Relaxed structures from a DFT study of tricarbonyl(1,3-cyclohexadiene)ruthenium adsorbed on amorphous SiO2 with 4.1 F per nm²

They can include metastable forms and reference structures, such as a clean host or a free molecule. Learned potentials proposed many of the starting structures, and made any amorphous part.

A slab (C9F6H14O57RuSi29), relaxed in r2SCAN+rVV10 with the first 34 atoms held:
116
Lattice="12.0481 0 0 -0.1842 12.0409 0 0 0 31" pbc="T T F"
H 6.495 8.504 5
H 1.397 2.37 5.221
H 5.891 4.253 5.189
H 11.44 11.547 5.236
O 0.269 11.591 5.618
O 0.771 2.226 5.933
O 8.161 3.645 6.092
H 10.633 4.226 6.212
Si 6.606 3.958 6.436
Si 6.571 8.685 6.449
Si 0.771 0.764 6.654
O 7.192 10.182 6.744
H 2.94 4.14 6.884
Si 9.444 3.98 7.027
O 5.941 2.668 7.147
O 7.549 7.546 7.092
O 5.076 8.57 7.086
O 2.237 0.405 7.21
O 6.488 5.182 7.481
O 9.145 0.083 7.704
O 11.695 0.874 7.784
O 9.067 5.368 7.81
O 3.884 10.753 7.875
O 9.703 2.679 7.951
Si 7.654 6.183 7.968
Si 7.948 10.878 8
Si 3.326 0.06 8.346
Si 10.2 1.178 8.301
Si 4.285 9.267 8.312
O 8.806 9.659 8.647
O 2.967 8.441 8.835
O 6.863 11.426 9.101
O 5.329 9.28 9.562
O 2.308 11.819 9.685
Si 3.014 4.3 8.33
O 2.998 5.894 8.474
O 4.469 1.166 8.661
Si 5.36 2.517 8.663
O 4.385 3.752 8.985
O 1.807 3.588 9.147
O 7.299 6.462 9.514
Si 2.846 7.027 9.584
O 6.534 2.62 9.791
O 10.341 1.092 9.902
Si 9.184 9.472 10.221
O 1.406 6.803 10.304
O 11.732 3.273 10.535
O 10.667 10.007 10.492
O 4.127 7.041 10.586
Si 1.3 3.316 10.662
O 9 7.958 10.739
Si 7.106 11.49 10.708
O 9.046 3.178 10.765
Si 10.458 2.363 10.909
Si 4.968 8.4 10.923
Si 7.61 2.44 10.986
Si 7.652 7.08 10.955
Si 2 0.292 11.131
O 7.956 0.865 11.058
O 8.157 10.35 11.099
O 1.962 1.927 11.217
O 0.31 11.827 11.326
O 6.404 7.959 11.525
O 1.681 4.575 11.639
O 5.855 11.342 11.731
Si 1.166 6.119 11.761
Si 11.43 10.602 11.783
O 3.992 9.264 11.878
O 7.963 5.908 12.015
O 11.687 6.118 12.344
O 0.283 9.365 12.297
O 2.733 11.615 12.261
O 10.743 1.828 12.398
O 7.114 2.79 12.492
O 4.661 4.793 12.708
O 1.911 7.171 12.763
O 10.391 11.241 12.872
Si 3.349 10.282 12.964
Si 1.133 8.487 13.366
Si 5.912 11.348 13.373
Si 10.302 0.697 13.453
Si 8.505 5.671 13.501
F 9.182 4.247 13.581
C 4.164 4.554 13.716
Si 7.41 1.893 13.822
H 1.552 2.541 13.804
F 7.115 10.455 13.846
O 6.239 0.795 13.946
O 8.78 1.033 13.852
Si 11.248 6.54 13.866
O 9.65 6.738 13.903
O 2.268 9.503 13.894
O 4.54 10.75 13.939
H 3.867 1.587 14.036
O -0.004 7.867 14.353
F 7.33 5.742 14.527
F 11.191 0.854 14.739
C 2.058 2.482 14.76
F 11.626 5.361 14.84
C 3.364 1.915 14.939
F 7.343 2.834 15.068
Ru 3.413 4.087 15.406
C 2.809 5.87 15.734
C 1.512 3.085 15.917
H 0.585 3.638 15.876
O 2.46 6.947 15.926
H 3.206 0.093 16.053
C 3.645 1.091 16.177
H 4.722 0.939 16.268
C 5.003 4.178 16.464
C 2.344 3.047 17.076
O 5.897 4.216 17.177
C 3.082 1.775 17.431
H 2.021 3.651 17.919
H 2.393 1.105 17.958
H 3.882 2.006 18.137

A slab (C9F6H14O57RuSi29), relaxed in r2SCAN+rVV10 with the first 34 atoms held:
116
Lattice="12.0481 0 0 -0.1842 12.0409 0 0 0 31" pbc="T T F"
H 6.495 8.504 5
H 1.397 2.37 5.221
H 5.891 4.253 5.189
H 11.44 11.547 5.236
O 0.269 11.591 5.618
O 0.771 2.226 5.933
O 8.161 3.645 6.092
H 10.633 4.226 6.212
Si 6.606 3.958 6.436
Si 6.571 8.685 6.449
Si 0.771 0.764 6.654
O 7.192 10.182 6.744
H 2.94 4.14 6.884
Si 9.444 3.98 7.027
O 5.941 2.668 7.147
O 7.549 7.546 7.092
O 5.076 8.57 7.086
O 2.237 0.405 7.21
O 6.488 5.182 7.481
O 9.145 0.083 7.704
O 11.695 0.874 7.784
O 9.067 5.368 7.81
O 3.884 10.753 7.875
O 9.703 2.679 7.951
Si 7.654 6.183 7.968
Si 7.948 10.878 8
Si 3.326 0.06 8.346
Si 10.2 1.178 8.301
Si 4.285 9.267 8.312
O 8.806 9.659 8.647
O 2.967 8.441 8.835
O 6.863 11.426 9.101
O 5.329 9.28 9.562
O 2.308 11.819 9.685
Si 3.015 4.3 8.33
O 2.998 5.893 8.474
O 4.469 1.166 8.661
Si 5.361 2.517 8.663
O 4.387 3.752 8.985
O 1.81 3.587 9.148
O 7.299 6.462 9.514
Si 2.846 7.027 9.584
O 6.534 2.617 9.792
O 10.341 1.093 9.902
Si 9.184 9.472 10.221
O 1.407 6.803 10.304
O 11.733 3.275 10.534
O 10.667 10.007 10.493
O 4.128 7.042 10.586
Si 1.301 3.315 10.663
O 9 7.957 10.738
Si 7.106 11.489 10.708
O 9.046 3.177 10.765
Si 10.459 2.364 10.908
Si 4.968 8.4 10.924
Si 7.611 2.439 10.987
Si 7.653 7.079 10.955
Si 2 0.292 11.132
O 7.957 0.864 11.061
O 8.157 10.349 11.099
O 1.961 1.926 11.22
O 0.311 11.826 11.327
O 6.405 7.959 11.525
O 1.682 4.574 11.64
O 5.855 11.34 11.73
Si 1.168 6.119 11.761
Si 11.429 10.602 11.785
O 3.992 9.264 11.878
O 7.966 5.909 12.015
O 11.688 6.117 12.344
O 0.28 9.365 12.301
O 2.734 11.616 12.261
O 10.745 1.83 12.397
O 7.114 2.79 12.493
O 4.672 4.84 12.713
O 1.912 7.172 12.763
O 10.389 11.244 12.872
Si 3.35 10.282 12.964
Si 1.133 8.486 13.368
Si 5.913 11.346 13.372
Si 10.305 0.7 13.454
Si 8.505 5.671 13.502
F 9.178 4.246 13.585
C 4.184 4.61 13.728
Si 7.412 1.894 13.824
F 7.115 10.449 13.844
O 6.245 0.791 13.945
O 8.787 1.042 13.861
H 1.585 2.582 13.863
Si 11.251 6.536 13.867
O 9.652 6.735 13.905
O 2.268 9.504 13.893
O 4.54 10.751 13.94
H 3.909 1.647 14.071
O -0.001 7.862 14.356
F 7.329 5.748 14.526
F 11.202 0.856 14.735
C 2.103 2.534 14.813
F 11.629 5.355 14.838
C 3.416 1.979 14.978
F 7.333 2.835 15.069
Ru 3.454 4.154 15.43
C 2.836 5.934 15.751
H 0.636 3.69 15.939
O 2.479 7.009 15.941
C 1.568 3.143 15.972
H 3.301 0.163 16.107
C 3.725 1.168 16.218
H 4.805 1.036 16.299
C 5.057 4.267 16.466
C 2.415 3.119 17.121
O 5.96 4.318 17.165
C 3.165 1.852 17.475
H 2.484 1.179 18.008
H 2.099 3.726 17.963
H 3.968 2.092 18.175

A slab (C9F6H14O57RuSi29), relaxed in r2SCAN+rVV10 with the first 34 atoms held:
116
Lattice="12.0481 0 0 -0.1842 12.0409 0 0 0 31" pbc="T T F"
H 6.495 8.504 5
H 1.397 2.37 5.221
H 5.891 4.253 5.189
H 11.44 11.547 5.236
O 0.269 11.591 5.618
O 0.771 2.226 5.933
O 8.161 3.645 6.092
H 10.633 4.226 6.212
Si 6.606 3.958 6.436
Si 6.571 8.685 6.449
Si 0.771 0.764 6.654
O 7.192 10.182 6.744
H 2.94 4.14 6.884
Si 9.444 3.98 7.027
O 5.941 2.668 7.147
O 7.549 7.546 7.092
O 5.076 8.57 7.086
O 2.237 0.405 7.21
O 6.488 5.182 7.481
O 9.145 0.083 7.704
O 11.695 0.874 7.784
O 9.067 5.368 7.81
O 3.884 10.753 7.875
O 9.703 2.679 7.951
Si 7.654 6.183 7.968
Si 7.948 10.878 8
Si 3.326 0.06 8.346
Si 10.2 1.178 8.301
Si 4.285 9.267 8.312
O 8.806 9.659 8.647
O 2.967 8.441 8.835
O 6.863 11.426 9.101
O 5.329 9.28 9.562
O 2.308 11.819 9.685
Si 3.014 4.299 8.33
O 2.996 5.893 8.474
O 4.469 1.166 8.661
Si 5.36 2.517 8.663
O 4.385 3.752 8.985
O 1.807 3.586 9.147
O 7.3 6.462 9.515
Si 2.845 7.027 9.585
O 6.534 2.619 9.79
O 10.342 1.093 9.902
Si 9.185 9.473 10.221
O 1.407 6.803 10.306
O 11.732 3.274 10.537
O 10.667 10.01 10.491
O 4.128 7.04 10.585
Si 1.301 3.315 10.662
O 9.001 7.958 10.739
Si 7.106 11.49 10.708
O 9.046 3.178 10.765
Si 10.458 2.363 10.91
Si 4.969 8.399 10.923
Si 7.61 2.44 10.986
Si 7.654 7.08 10.955
Si 2.002 0.291 11.132
O 7.957 0.865 11.058
O 8.156 10.349 11.099
O 1.961 1.925 11.218
O 0.314 11.822 11.334
O 6.405 7.959 11.524
O 1.684 4.574 11.638
O 5.855 11.342 11.731
Si 1.168 6.118 11.762
Si 11.427 10.6 11.787
O 3.992 9.261 11.878
O 7.965 5.909 12.016
O 11.69 6.114 12.348
O 0.271 9.358 12.304
O 2.739 11.615 12.259
O 10.742 1.828 12.398
O 7.111 2.791 12.491
O 4.658 4.797 12.731
O 1.913 7.172 12.764
O 10.387 11.242 12.871
Si 3.351 10.28 12.963
Si 1.132 8.485 13.368
Si 5.912 11.349 13.373
Si 10.298 0.698 13.453
Si 8.506 5.671 13.502
F 9.181 4.247 13.582
C 4.157 4.548 13.735
Si 7.407 1.894 13.822
H 1.543 2.539 13.791
F 7.118 10.458 13.846
O 6.236 0.796 13.945
O 8.777 1.036 13.853
Si 11.251 6.536 13.87
O 9.652 6.737 13.904
O 2.266 9.505 13.891
O 4.542 10.746 13.939
H 3.856 1.579 14.029
O 0.002 7.86 14.36
F 7.331 5.744 14.528
F 11.187 0.853 14.74
C 2.043 2.471 14.749
F 11.622 5.355 14.844
C 3.348 1.901 14.931
F 7.336 2.837 15.066
Ru 3.397 4.067 15.417
C 2.796 5.85 15.753
C 1.492 3.065 15.908
H 0.565 3.619 15.866
O 2.451 6.929 15.946
H 3.175 0.069 16.027
C 3.618 1.064 16.163
H 4.694 0.906 16.26
C 4.982 4.143 16.484
C 2.316 3.015 17.072
O 5.872 4.17 17.201
C 3.05 1.738 17.42
H 2.357 1.065 17.938
H 1.989 3.612 17.918
H 3.847 1.962 18.132
